Relaxed structures: amorphous Fe51Co34Ta15

A learned potential made each cell by melting and quenching, and DFT then relaxed it at 0 K.

A cell of the glass, with its volume free (Co33Fe50Ta15), relaxed in r2SCAN:
98
Lattice="10.7049 0 0 0 10.7049 0 0 0 10.7049" pbc="T T T"
Co 6.546 7.62 0.238
Fe 3.672 10.182 0.443
Fe 7.447 5.039 0.644
Fe 1.225 6.682 0.587
Fe 8.34 9.095 0.628
Ta 4.834 4.054 0.869
Ta 4.038 7.303 1.027
Co 10.181 0.053 1.072
Ta 8.851 2.525 1.071
Co 2.299 4.725 1.051
Co 5.918 10.343 1.159
Fe 9.952 5.07 1.301
Fe 1.656 9.102 1.45
Co 6.501 2.033 1.595
Fe 0.722 2.868 1.554
Co 4.257 1.353 1.86
Co 8.039 6.851 1.939
Fe 10.252 7.612 1.948
Fe 1.85 0.743 2.22
Co 5.81 5.963 2.3
Co 8.066 0.072 2.388
Co 2.931 3.079 2.647
Ta 6.254 8.605 2.763
Fe 3.803 9.688 2.768
Fe 7.497 4.397 2.874
Co 2.133 7.433 2.868
Fe 3.693 5.289 3.038
Fe 10.052 1.268 3.073
Ta 1.092 5.19 3.211
Co 0.034 9.597 3.247
Fe 9.739 3.672 3.345
Co 5.91 0.429 3.471
Fe 9.245 5.999 3.701
Fe 8.698 8.558 3.709
Co 7.822 2.125 3.776
Ta 5.391 3.079 3.756
Co 4.331 7.479 3.863
Co 1.141 2.695 4.011
Fe 6.985 6.675 4.348
Fe 0.235 7.455 4.373
Ta 3.321 1.125 4.457
Fe 2.155 8.97 4.667
Fe 0.711 0.412 4.844
Co 8.563 0.148 4.875
Fe 5.143 5.352 4.92
Co 4.466 9.679 5.116
Co 2.539 6.414 5.204
Co 9.904 2.379 5.29
Ta 2.993 3.92 5.405
Ta 8.071 4.316 5.419
Fe 6.935 9.149 5.395
Co 10.644 5.061 5.562
Fe 6.048 0.936 5.706
Fe 10.083 9.33 5.869
Fe 8.727 7.211 6
Fe 5.208 7.554 6.137
Co 1.428 2.185 6.304
Co 5.591 3.308 6.366
Co 7.965 2.006 6.467
Fe 0.467 7.347 6.637
Fe 2.256 10.422 6.576
Fe 6.674 5.892 6.873
Fe 10.157 0.795 7.099
Fe 1.54 5.349 7.282
Fe 4.254 5.408 7.251
Ta 2.896 7.893 7.296
Fe 5.191 9.797 7.322
Ta 3.904 1.641 7.382
Fe 10.241 3.393 7.526
Ta 7.824 10.314 7.563
Fe 9.305 5.722 7.843
Co 7.393 3.844 7.893
Co 6.307 1.525 8.231
Fe 2.175 3.388 8.235
Fe 7.021 7.876 8.186
Fe 0.861 9.402 8.21
Co 9.37 8.336 8.281
Co 1.4 1.095 8.352
Co 8.64 1.968 8.804
Co 4.733 3.527 8.811
Fe 3.365 10.306 8.839
Fe 0.683 6.916 8.926
Co 4.659 7.856 9.102
Ta 6.08 5.671 9.408
Fe 9.753 10.582 9.404
Ta 3.088 5.571 9.548
Co 8.95 4.254 9.672
Fe 6.028 9.68 9.654
Fe 0.571 4.592 9.81
Fe 0.001 2.186 9.869
Fe 2.435 8.34 9.894
Fe 6.814 3.069 10.074
Fe 5.082 1.376 10.227
Fe 9.117 6.754 10.246
Co 10.678 8.636 10.441
Fe 1.401 10.702 10.387
Fe 7.634 0.624 10.469
Ta 2.689 2.321 10.522

A cell of the glass, with its volume free (Co35Fe52Ta15), relaxed in r2SCAN:
102
Lattice="10.8239 0 0 0 10.8239 0 0 0 10.8239" pbc="T T T"
Fe 5.697 8.499 0.19
Co 1.031 9.994 0.232
Fe 5.288 2.081 0.327
Ta 0.974 1.816 0.389
Co 7.439 3.106 0.403
Co 7.212 5.493 0.434
Fe 9.308 0.913 0.482
Co 2.31 6.146 0.535
Fe 8.449 7.515 0.482
Fe 3.101 3.612 0.594
Co 7.078 0.393 0.849
Ta 4.668 6.273 1.088
Ta 0.291 7.42 1.065
Fe 3.027 8.452 1.186
Fe 9.626 9.555 1.245
Fe 4.727 10.394 1.391
Co 5.408 3.968 1.719
Ta 9.56 3.153 1.898
Fe 2.308 10.808 1.908
Fe 0.874 5.02 2.131
Ta 7.162 9.151 2.146
Fe 9.253 5.838 2.208
Co 0.07 0.532 2.317
Co 7.029 6.76 2.405
Ta 3.775 1.855 2.53
Fe 6.666 2.006 2.564
Co 7.398 4.405 2.851
Fe 3.312 4.559 2.91
Fe 4.883 8.199 2.934
Co 0.911 9.111 2.907
Co 1.287 2.873 2.983
Fe 2.539 6.972 3.005
Ta 8.548 0.462 3.25
Fe 9.197 8.215 3.332
Co 5.724 10.734 3.464
Fe 5.33 5.828 3.694
Fe 3.228 9.657 3.744
Co 0.065 6.772 3.808
Fe 5.338 3.231 4.078
Fe 10.22 4.413 4.124
Co 10.33 1.808 4.205
Co 1.653 0.833 4.332
Co 8.19 3.022 4.488
Fe 8.408 5.966 4.571
Fe 1.733 5.242 4.744
Fe 2.841 3.031 4.807
Fe 6.703 7.64 4.752
Fe 10.498 9.97 4.865
Fe 4.063 0.88 4.987
Co 3.816 7.495 5.047
Co 6.584 1.227 5.144
Co 7.814 9.753 5.122
Fe 1.478 7.981 5.159
Co 6.49 4.627 5.538
Fe 4.087 5.083 5.503
Co 9.287 7.867 5.806
Ta 5.232 9.585 5.815
Fe 8.861 1.039 5.868
Ta 0.382 3.12 6.048
Co 2.364 10.123 6.008
Fe 10.797 6.029 6.345
Co 8.976 4.444 6.477
Ta 4.819 2.646 6.591
Co 0.259 0.556 6.804
Fe 2.429 1.574 6.76
Fe 7.332 2.731 6.884
Co 7.382 6.181 6.901
Fe 5.21 7.091 6.951
Fe 2.545 4.001 7.132
Co 7.279 8.5 7.174
Ta 2.536 6.453 7.254
Co 6.73 0.245 7.438
Ta 0.542 8.754 7.405
Fe 9.075 10.003 7.384
Fe 3.278 8.776 7.652
Co 9.498 2.293 7.772
Fe 4.183 0.296 7.883
Fe 4.966 4.918 7.898
Co 10.472 4.481 8.366
Ta 9.156 7.037 8.393
Fe 5.507 9.008 8.512
Fe 1.053 2.517 8.636
Fe 1.868 0.056 8.723
Co 5.885 2.479 8.873
Ta 7.749 4.326 8.87
Fe 3.502 2.615 9.001
Fe 10.309 0.439 9.167
Fe 0.714 6.305 9.197
Fe 7.891 1.401 9.26
Fe 6.501 6.802 9.309
Co 2.877 4.947 9.392
Co 4.058 7.112 9.491
Co 1.899 8.186 9.671
Fe 10.323 8.834 9.734
Fe 5.646 0.18 9.822
Ta 7.873 9.527 9.753
Fe 3.663 9.626 10.029
Co 9.709 2.896 10.062
Fe 5.242 4.412 10.154
Fe 3.25 1.025 10.675
Co 0.852 4.251 10.664
Fe 9.545 5.266 10.694

A cell of the glass, with its volume free (Co33Fe50Ta15), relaxed in r2SCAN:
98
Lattice="10.7017 0 0 0 10.7017 0 0 0 10.7017" pbc="T T T"
Fe 0.81 9.309 0.039
Co 8.934 10.336 0.133
Fe 9.314 8.14 0.179
Fe 2.82 0.396 0.337
Co 1.57 3.648 0.339
Co 4.513 7.23 0.339
Fe 8.012 1.78 0.434
Fe 10.28 5.427 0.426
Fe 6.811 7.875 0.419
Fe 5.032 9.676 0.468
Fe 3.598 4.98 0.879
Fe 5.341 1.325 0.97
Fe 9.93 3.256 1.279
Fe 2.832 8.796 1.325
Ta 7.755 4.452 1.478
Co 5.363 3.552 1.688
Fe 7.112 10.325 1.784
Co 8.648 6.747 1.866
Ta 2.901 2.3 2.021
Ta 0.519 7.599 1.994
Fe 1.462 4.922 2.235
Co 1.239 10.56 2.24
Fe 9.717 0.988 2.273
Co 3.053 6.759 2.356
Co 9.413 9.332 2.36
Fe 5.707 6.095 2.47
Fe 5 8.418 2.612
Fe 4.068 10.61 2.577
Fe 7.228 1.894 2.682
Co 7.375 8.268 2.922
Co 0.702 2.719 3.045
Co 10.037 5.22 3.032
Fe 4.881 1.957 3.657
Ta 3.7 4.57 3.691
Fe 2.404 8.819 3.7
Fe 6.405 3.942 3.817
Co 7.771 5.829 3.995
Co 9.546 7.453 4.05
Ta 9.029 3.21 4.134
Co 6.289 10.366 4.101
Fe 8.617 0.432 4.345
Fe 2.462 0.453 4.298
Fe 0.048 9.589 4.295
Ta 1.335 6.543 4.536
Fe 3.98 7.062 4.495
Co 6.171 7.959 4.775
Fe 0.962 4.134 4.949
Fe 6.809 1.813 5.136
Fe 2.873 2.636 5.113
Fe 4.243 9.459 5.134
Co 8.256 9.031 5.171
Ta 0.295 1.478 5.292
Fe 5.672 5.662 5.36
Fe 9.706 5.552 5.499
Fe 5.089 3.366 5.81
Fe 4.619 0.959 5.99
Fe 7.715 6.978 6.267
Fe 2.649 7.697 6.349
Co 1.412 9.778 6.261
Ta 7.507 4.24 6.447
Fe 3.413 5.182 6.354
Co 8.622 1.82 6.576
Ta 10.287 7.973 6.577
Co 9.47 10.387 6.606
Fe 5.116 7.516 6.835
Ta 6.556 10.132 6.836
Co 2.501 0.994 6.886
Fe 10.084 3.628 6.855
Fe 1.693 3.253 7.156
Ta 1.114 5.745 7.467
Co 3.72 9.444 7.487
Co 6.454 2.036 7.614
Co 3.937 2.72 7.68
Fe 0.065 1.516 7.949
Fe 9.102 5.81 7.917
Fe 5.254 4.524 8.12
Fe 6.639 6.394 8.413
Fe 1.598 8.23 8.403
Ta 8.127 8.56 8.626
Fe 8.548 0.802 8.725
Fe 3.767 6.707 8.716
Co 10.356 9.758 8.697
Fe 1.829 10.596 8.795
Ta 4.528 0.639 8.967
Co 2.882 4.518 9.046
Co 5.499 8.658 8.999
Co 2.128 2.146 9.213
Ta 8.593 3.526 9.23
Co 0.309 4.025 9.178
Fe 10.578 7.05 9.343
Fe 6.198 2.799 9.816
Co 3.257 8.952 9.787
Co 6.749 10.63 9.876
Co 8.207 6.077 10.112
Co 3.978 2.918 10.383
Fe 5.777 5.262 10.472
Co 2.019 6.511 10.506
Ta 0.113 1.3 10.576

A cell of the glass, with its volume free (Co35Fe52Ta15), relaxed in r2SCAN:
102
Lattice="10.8378 0 0 0 10.8378 0 0 0 10.8378" pbc="T T T"
Co 7.072 9.513 0.1
Fe 0.682 0.251 0.16
Fe 9.083 10.714 0.176
Fe 5.076 2.06 0.305
Co 2.264 6.662 0.316
Fe 6.661 7.235 0.455
Co 10.524 6.067 0.64
Co 8.222 5.346 0.66
Ta 7.914 2.666 1.122
Co 1.213 4.254 1.127
Fe 5.901 4.674 1.056
Ta 0.077 8.721 1.107
Fe 10.721 2.153 1.293
Fe 4.456 6.662 1.334
Ta 2.647 2.189 1.435
Co 6.729 0.407 1.623
Fe 2.811 8.869 1.595
Co 4.159 0.17 1.798
Fe 8.263 8.793 1.95
Co 3.256 4.858 2.128
Fe 9.951 4.282 2.215
Co 1.598 0.033 2.365
Co 1.188 6.858 2.351
Fe 5.191 2.655 2.536
Ta 5.509 8.829 2.489
Ta 9.71 0.245 2.619
Co 6.874 6.5 2.636
Fe 7.528 4.195 3.113
Ta 9.521 6.695 3.109
Co 5.205 5.05 3.45
Fe 3.174 7.042 3.488
Fe 7.328 1.729 3.563
Fe 1.204 4.951 3.592
Fe 0.942 2.525 3.679
Co 9.465 2.552 3.655
Co 5.277 0.345 3.794
Fe 1.146 8.879 3.82
Fe 7.364 10.189 3.839
Co 3.068 1.316 3.924
Fe 3.288 3.621 4.048
Fe 3.454 9.625 4.038
Fe 9.624 9.151 4.234
Fe 7.472 7.974 4.365
Co 0.571 0.391 4.606
Fe 5.239 7.084 4.723
Co 5.42 2.569 4.838
Fe 9.875 4.715 4.865
Fe 7.555 5.638 4.937
Co 8.92 0.629 5.066
Co 0.872 6.83 5.055
Co 6.668 0.729 5.717
Fe 7.82 3.212 5.708
Fe 5.375 4.674 5.714
Co 1.144 3.963 5.757
Ta 3.003 5.658 5.848
Fe 9.54 7.296 5.788
Co 3.176 8.172 5.893
Fe 5.592 9.14 5.917
Fe 10.214 2.334 5.995
Ta 4.107 0.648 6.138
Co 2.006 10.255 6.08
Co 3.513 3.032 6.326
Fe 7.936 9.483 6.4
Fe 7.188 7.11 6.689
Ta 10.368 10.29 6.798
Fe 1.546 1.738 6.957
Fe 8.913 5.256 7.094
Fe 1.063 8.267 7.228
Fe 8.325 1.214 7.321
Fe 5.997 2.53 7.338
Fe 0.452 5.85 7.304
Fe 4.936 6.877 7.275
Co 6.694 4.853 7.495
Fe 6.022 10.833 7.818
Fe 10.639 3.532 8.038
Fe 2.201 3.991 8.038
Co 4.432 4.53 7.998
Co 9.218 7.75 8.043
Ta 3.686 9.485 8.134
Co 1.575 0.041 8.54
Ta 2.733 6.705 8.626
Fe 8.272 3.392 8.673
Ta 6.519 8.458 8.72
Ta 3.909 1.821 8.816
Co 8.445 10.087 8.769
Fe 10.141 1.277 9.018
Co 9.602 5.606 9.299
Co 7.395 6.076 9.256
Fe 10.614 9.508 9.312
Co 0.37 7.271 9.554
Ta 7.104 1.257 9.676
Fe 6.069 3.732 9.701
Co 1.027 5.003 9.722
Fe 5.07 6.201 9.69
Fe 1.372 2.416 9.843
Co 1.969 8.894 10.008
Fe 5.177 10.554 10.267
Fe 8.884 7.88 10.422
Fe 9.977 3.664 10.511
Ta 3.492 4.305 10.467
Co 4.363 8.358 10.48
Fe 2.952 0.069 10.612
